Relaxed surfaces of LiBiRb2 (Cmcm)

Miller indices refer to the conventional cell with roughly a = 11.2 Å, b = 8.9 Å, c = 6.5 Å. A slab's termination, or an adsorbate's site, needn't be the most stable one. Unless it was free, the lattice is the bulk crystal's, which may come from another functional.

A (100) slab (6 Bi, 6 Li and 12 Rb atoms), relaxed in r2SCAN+rVV10:
24
Lattice="6.5548 0 0 0 8.873 0 0 0 30.7717" pbc="T T F"
Rb 4.916 1.338 8.038
Rb 1.639 7.535 8.038
Li 0 4.436 9.7
Li 3.277 4.436 9.7
Bi 1.639 2.198 9.798
Bi 4.916 6.675 9.798
Rb 4.916 1.197 11.723
Rb 1.639 7.676 11.723
Rb 1.639 3.241 13.496
Rb 4.916 5.632 13.496
Li 0 0 15.386
Li 3.277 0 15.386
Bi 4.916 2.204 15.386
Bi 1.639 6.669 15.386
Rb 1.639 3.241 17.275
Rb 4.916 5.632 17.275
Rb 4.916 1.197 19.049
Rb 1.639 7.676 19.049
Bi 1.639 2.198 20.974
Bi 4.916 6.675 20.974
Li 0 4.436 21.071
Li 3.277 4.436 21.071
Rb 4.916 1.338 22.733
Rb 1.639 7.535 22.733

A (110) slab (4 Bi, 4 Li and 8 Rb atoms), relaxed in r2SCAN+rVV10:
16
Lattice="6.5548 0 0 0 7.1184 0 0 0 29.3231" pbc="T T F"
Rb 4.916 1.3 8.179
Bi 4.916 4.709 9.565
Rb 1.639 6.326 9.915
Li 0.01 3.197 11.167
Li 3.267 3.197 11.167
Rb 4.916 6.853 12.645
Bi 1.639 1.774 12.858
Rb 1.639 5.276 14.444
Rb 4.916 2.666 14.879
Bi 4.916 6.169 16.465
Rb 1.639 1.09 16.679
Li 3.288 4.745 18.156
Li 6.544 4.745 18.156
Rb 4.916 1.617 19.408
Bi 1.639 3.234 19.758
Rb 1.639 6.642 21.144

A (100) slab (8 Bi, 8 Li and 16 Rb atoms), relaxed in r2SCAN+rVV10 with the first 12 atoms held:
32
Lattice="6.5548 0 0 0 8.873 0 0 0 36.3385" pbc="T T F"
Li 0 0 15.386
Li 3.277 0 15.386
Bi 4.916 2.2 15.386
Bi 1.639 6.673 15.386
Rb 1.639 3.238 17.255
Rb 4.916 5.635 17.255
Rb 4.916 1.199 19.084
Rb 1.639 7.674 19.084
Bi 1.639 2.237 20.953
Li 0 4.436 20.953
Li 3.277 4.436 20.953
Bi 4.916 6.636 20.953
Rb 4.916 1.344 8.032
Rb 1.639 7.529 8.032
Li 0 4.436 9.697
Li 3.277 4.436 9.697
Bi 1.639 2.202 9.791
Bi 4.916 6.671 9.791
Rb 4.916 1.196 11.722
Rb 1.639 7.677 11.722
Rb 1.639 3.244 13.49
Rb 4.916 5.629 13.49
Rb 4.916 1.193 22.848
Rb 1.639 7.68 22.848
Rb 1.639 3.241 24.616
Rb 4.916 5.632 24.616
Bi 4.916 2.234 26.548
Bi 1.639 6.639 26.548
Li 0 0 26.642
Li 3.277 0 26.642
Rb 1.639 3.093 28.307
Rb 4.916 5.78 28.307
